Relaxed structures: Pm-3m RuAl(110) on F-43m ZnS(110)

3 cells of RuAl(110) on 2 of ZnS(110), with [1-11] along [001]; the film is strained by +4.1% and +4.1% in the plane and −2.8% along its normal. The learned potential PET-MAD placed the film on the substrate, for up to three pairs of terminations. DFT then relaxed up to 6 Å on each side of the interface, with the rest of the substrate held and the rest of the film rigid, and the same atoms of each slab alone.

The interface (18 Al, 18 Ru, 20 S and 20 Zn atoms), relaxed in r2SCAN+rVV10:
76
Lattice="0 5.3705 0 -7.595 0 0 0 0 43.2" pbc="T T F"
S -3.799 4.121 6.91
S -0.002 4.121 6.91
Zn -5.699 3.067 7.475
Zn -1.902 3.067 7.475
Zn -7.593 5.366 8.85
Zn -3.796 5.366 8.85
S -5.695 1.343 8.951
S -1.898 1.343 8.951
S -7.594 4.047 10.808
S -3.796 4.047 10.808
Zn -5.695 2.696 10.858
Zn -1.898 2.696 10.858
Zn -3.798 0 12.728
Zn 0 0 12.728
S -5.696 1.343 12.728
S -1.899 1.343 12.728
Zn -5.696 2.685 14.627
Zn -1.899 2.685 14.627
S -3.798 4.028 14.627
S 0 4.028 14.627
Zn -3.798 0 16.526
Zn 0 0 16.526
S -5.696 1.343 16.526
S -1.899 1.343 16.526
Zn -5.696 2.685 18.424
Zn -1.899 2.685 18.424
S -3.798 4.028 18.424
S 0 4.028 18.424
Zn -3.838 0.043 20.297
S -1.891 1.307 20.299
Zn -7.576 5.362 20.323
S -5.724 1.375 20.358
Zn -1.817 2.712 22.103
S -3.802 3.945 22.081
Zn -5.733 2.645 22.335
S -7.577 4.117 22.27
Zn -3.67 4.558 24.238
Zn -0.947 4.936 24.238
S -1.725 1.849 24.3
S -5.679 1.538 24.397
Ru -7.514 1.568 25.924
Ru -2.252 3.457 25.99
Ru -5.075 5.341 26.085
Al -4.834 2.767 26.17
Al -2.51 0.695 26.261
Al -7.418 4.28 26.337
Al -6.258 0.769 28.202
Ru -3.691 1.676 28.166
Al -1.129 2.523 28.166
Ru -6.166 3.417 28.192
Al -3.656 4.34 28.16
Ru -1.167 5.24 28.188
Al -2.414 0.76 30.229
Ru -7.478 1.67 30.237
Al -4.928 2.558 30.248
Ru -2.404 3.437 30.218
Al -7.468 4.354 30.225
Ru -4.934 5.25 30.217
Al -6.207 0.764 32.263
Ru -3.674 1.66 32.284
Al -1.143 2.554 32.263
Ru -6.206 3.45 32.284
Al -3.675 4.344 32.263
Ru -1.143 5.24 32.284
Al -2.411 0.761 34.325
Ru -7.473 1.657 34.288
Al -4.943 2.551 34.325
Ru -2.41 3.447 34.288
Al -7.474 4.341 34.325
Ru -4.941 5.237 34.288
Al -6.209 0.761 36.293
Ru -3.675 1.655 36.311
Al -1.145 2.551 36.293
Ru -6.206 3.446 36.311
Al -3.677 4.341 36.293
Ru -1.143 5.236 36.311

The strained slab of Pm-3m RuAl(110) alone (18 Al and 18 Ru atoms), relaxed in r2SCAN+rVV10:
36
Lattice="0 5.3705 0 -7.595 0 0 0 0 24" pbc="T T F"
Al -2.41 0.775 6.943
Ru -7.474 1.67 6.901
Al -4.942 2.566 6.943
Ru -2.41 3.46 6.901
Al -7.473 4.357 6.943
Ru -4.942 5.25 6.901
Al -6.209 0.774 8.912
Al -1.146 2.564 8.912
Al -3.677 4.354 8.912
Ru -3.677 1.669 8.957
Ru -6.209 3.459 8.957
Ru -1.145 5.249 8.957
Al -2.41 0.775 10.983
Ru -7.474 1.67 10.967
Al -4.942 2.566 10.983
Ru -2.41 3.46 10.967
Al -7.474 4.356 10.983
Ru -4.942 5.251 10.967
Al -6.208 0.775 13.007
Ru -3.676 1.671 13.028
Al -1.145 2.565 13.007
Ru -6.207 3.462 13.028
Al -3.676 4.356 13.007
Ru -1.144 5.252 13.028
Ru -7.475 1.669 15.032
Ru -2.411 3.459 15.032
Ru -4.943 5.249 15.032
Al -2.413 0.773 15.069
Al -4.944 2.563 15.069
Al -7.476 4.353 15.069
Al -6.21 0.772 17.037
Al -1.147 2.562 17.037
Al -3.679 4.353 17.037
Ru -3.676 1.667 17.055
Ru -6.208 3.457 17.055
Ru -1.144 5.247 17.055
